Relaxed point defects in Cu2CdSiTeSe3 (Cm)

Each is one defect in a periodic cell, named by the atoms that it adds and removes. Nearby atoms may have rearranged, and its site needn't be the most stable one. Unless it was free, the lattice is the bulk crystal's, which may come from another functional.

One interstitial H atom (Cd6Cu12HSe18Si6Te6, charge +1), loosely relaxed in r2SCAN:
49
Lattice="-4.0532 -8.2368 5.5574 4.0532 -8.2368 -5.5574 8.378 -4.1184 5.5732" pbc="T T T"
Cd 6.214 -8.445 -2.742
Se 4.29 -12.32 -1.385
Te 3.877 -8.218 -1.287
Cu 4.237 -14.301 -0.041
Cu 4.163 -10.373 0.049
Cu 8.282 -10.181 0.021
Cu 0.028 -6.33 0.023
Cu 4.168 -6.061 0.049
Cu 0.021 -10.208 0.051
Cu 0.005 -2.015 0.062
H 1.005 -14.157 0.644
Se 6.233 -14.642 1.278
Se 10.346 -14.186 1.262
Se 2.073 -10.518 1.282
Se 10.291 -10.504 1.344
Se 6.217 -10.075 1.28
Se 6.214 -6.436 1.273
Se 2.078 -5.961 1.269
Se 2.067 -2.337 1.26
Se 2.327 -14.202 1.473
Si 6.15 -16.477 2.682
Si 10.293 -12.388 2.704
Cd -1.985 -12.307 2.726
Cd 6.33 -12.348 2.693
Si 6.164 -8.253 2.705
Cd 2.165 -8.219 2.705
Si 2.022 -4.149 2.7
Si 2.035 -12.239 2.797
Te 8.157 -16.454 4.23
Se 4.397 -16.449 4.196
Se 8.524 -12.394 4.189
Se 0.231 -12.338 4.207
Se 4.377 -8.238 4.169
Te 4.026 -12.347 4.296
Te 8.127 -8.278 4.279
Te -0.158 -8.246 4.261
Te 3.997 -4.115 4.255
Cu 7.902 -18.73 5.231
Cu 4.253 -14.512 5.636
Cu 0.111 -10.384 5.626
Cu 4.27 -10.165 5.599
Cu 4.239 -6.285 5.557
Se 6.322 -14.183 6.841
Se 6.318 -10.53 6.836
Se 2.182 -10.069 6.834
Cd 2.233 -12.384 8.218
Si 6.263 -12.35 8.249
Cd 6.438 -8.239 8.221
Se 4.458 -12.466 9.708

One interstitial H atom (Cd6Cu12HSe18Si6Te6, charge -1), relaxed in r2SCAN:
49
Lattice="-4.0532 -8.2368 5.5574 4.0532 -8.2368 -5.5574 8.378 -4.1184 5.5732" pbc="T T T"
Se 4.274 -12.322 -1.469
Te 3.953 -8.236 -1.338
Cu 4.218 -14.23 -0.021
Cu 4.144 -10.402 -0.012
Cu 0.063 -6.277 0.007
Cu 4.167 -6.071 0.004
Cu 0.076 -1.941 0.018
Cu 8.282 -10.225 0.127
Se 6.264 -14.548 1.219
Se 2.102 -14.197 1.223
Se 10.396 -10.562 1.249
Se 2.067 -10.544 1.237
Se 2.139 -2.296 1.245
Se 10.419 -14.194 1.271
Se 6.178 -10.087 1.311
Se 6.183 -6.392 1.328
Se 2.108 -5.962 1.273
H 4.346 -16.48 1.63
Si 5.647 -16.476 2.431
Si 2.047 -12.384 2.642
Cd 2.289 -16.468 2.733
Cd 6.36 -12.379 2.729
Si 10.348 -12.369 2.686
Cd 2.189 -8.273 2.681
Si 6.168 -8.246 2.709
Si 2.039 -4.11 2.664
Te 7.942 -16.474 4.092
Se 0.242 -12.396 4.092
Te 4.007 -12.356 4.241
Se 8.584 -12.364 4.187
Se 4.397 -8.229 4.188
Te 8.176 -8.231 4.239
Te -0.114 -8.24 4.259
Te 4 -4.102 4.256
Se 4.357 -16.454 4.407
Cu 8.416 -18.528 5.497
Cu 8.404 -14.413 5.488
Cu 0.188 -10.479 5.522
Cu 4.305 -10.191 5.588
Cu 4.305 -6.263 5.585
Cu 4.225 -14.446 5.698
Se 6.351 -14.169 6.816
Se 6.361 -10.53 6.833
Se 2.217 -10.168 6.781
Cd 6.415 -16.492 8.172
Si 6.306 -12.358 8.249
Cd 2.303 -12.338 8.301
Cd 6.281 -8.242 8.314
Se 4.533 -12.339 9.743

One interstitial H atom (Cd6Cu12HSe18Si6Te6, atomic moments summing to 0.6 μB), loosely relaxed in r2SCAN:
49
Lattice="-4.0532 -8.2368 5.5574 4.0532 -8.2368 -5.5574 8.378 -4.1184 5.5732" pbc="T T T"
Cd 6.224 -8.462 -2.855
Se 4.292 -12.343 -1.364
Te 3.905 -8.221 -1.317
Cu 4.246 -14.336 -0.031
Cu 4.151 -10.369 0.05
Cu 0.026 -10.177 0.048
Cu 8.259 -10.173 0.031
Cu 0.019 -6.326 0.017
Cu 4.165 -6.085 0.05
Cu -0.008 -2.014 0.051
H 1.078 -14.279 0.655
Se 2.044 -2.381 1.248
Se 6.239 -14.639 1.309
Se 10.343 -14.184 1.269
Se 10.298 -10.491 1.335
Se 2.077 -10.365 1.281
Se 6.199 -10.077 1.291
Se 6.212 -6.438 1.284
Se 2.06 -5.947 1.263
Se 2.38 -14.33 1.492
Si 6.159 -16.475 2.715
Si 10.308 -12.373 2.701
Cd -1.94 -12.306 2.741
Cd 6.273 -12.341 2.733
Si 1.965 -12.205 2.708
Si 6.156 -8.254 2.717
Cd 2.2 -8.153 2.693
Si 2.009 -4.158 2.699
Cd -1.928 -4.114 2.659
Se 4.386 -16.46 4.197
Se 8.519 -12.374 4.16
Te -0.138 -8.262 4.246
Se 4.393 -8.231 4.209
Te 8.178 -16.443 4.256
Se 0.224 -12.333 4.257
Te 3.959 -12.335 4.285
Te 8.137 -8.275 4.261
Te 3.989 -4.104 4.257
Cu 7.931 -18.741 5.241
Cu 4.238 -14.508 5.62
Cu 0.102 -10.382 5.643
Cu 4.262 -10.18 5.601
Cu 4.227 -6.269 5.571
Se 6.308 -14.19 6.828
Se 6.318 -10.522 6.844
Se 2.172 -10.058 6.851
Cd 2.23 -12.378 8.214
Si 6.288 -12.357 8.24
Se 4.468 -12.473 9.689

One Te vacancy (Cd8Cu16Se24Si8Te7), relaxed in r2SCAN:
63
Lattice="-8.2875 -8.2368 -0.0106 8.2875 -8.2368 0.0106 -24.6812 0 11.0936" pbc="T T T"
Cu 0.055 -14.516 0.036
Cu 0.029 -10.206 0.048
Cu 0.029 -6.267 0.048
Cu 0.055 -1.958 0.036
Cu -4.166 -10.373 0.064
Cu -4.166 -6.101 0.064
Se -2.075 -14.642 1.191
Se -2.075 -1.832 1.191
Se 2.082 -10.531 1.306
Se -2.069 -10.054 1.256
Se -2.069 -6.419 1.256
Se 2.082 -5.943 1.306
Se -6.233 -10.417 1.382
Se -6.233 -6.056 1.382
Cd -2.029 -12.369 2.603
Si -10.079 -8.237 2.61
Cd -2.029 -4.105 2.603
Si -6.277 -12.323 2.687
Cd -7.409 -8.237 2.683
Si -2.17 -8.237 2.716
Si -6.277 -4.151 2.687
Cd -14.231 -8.237 2.751
Se -4.033 -8.237 4.014
Se -8.102 -12.332 4.113
Se -11.894 -8.237 4.123
Se -8.102 -4.142 4.113
Te -12.585 -12.366 4.239
Te -16.687 -8.237 4.198
Te -12.585 -4.108 4.239
Cu -12.232 -14.593 5.465
Cu -16.469 -10.413 5.535
Cu -12.279 -10.169 5.502
Cu -12.279 -6.304 5.502
Cu -16.469 -6.061 5.535
Cu -12.232 -1.881 5.465
Cu -8.082 -10.764 5.876
Cu -8.082 -5.71 5.876
Se -14.341 -14.676 6.761
Se -18.539 -10.527 6.804
Se -10.246 -10.51 6.822
Se -14.373 -10.058 6.754
Se -14.373 -6.416 6.754
Se -10.246 -5.964 6.822
Se -18.539 -5.947 6.804
Se -14.341 -1.797 6.761
Si -18.577 -12.354 8.241
Cd -14.28 -12.354 8.158
Si -22.764 -8.237 8.225
Cd -18.447 -8.237 8.217
Si -14.449 -8.237 8.196
Si -18.577 -4.119 8.241
Cd -14.28 -4.12 8.158
Cd -10.162 -8.237 8.276
Se -20.386 -12.39 9.696
Se -24.522 -8.237 9.715
Se -16.223 -8.237 9.68
Se -20.386 -4.084 9.696
Te -24.862 -12.354 9.766
Te -29.075 -8.237 9.771
Te -20.78 -8.237 9.777
Te -24.862 -4.12 9.766
Cu -20.555 -10.419 11.096
Cu -20.555 -6.055 11.096
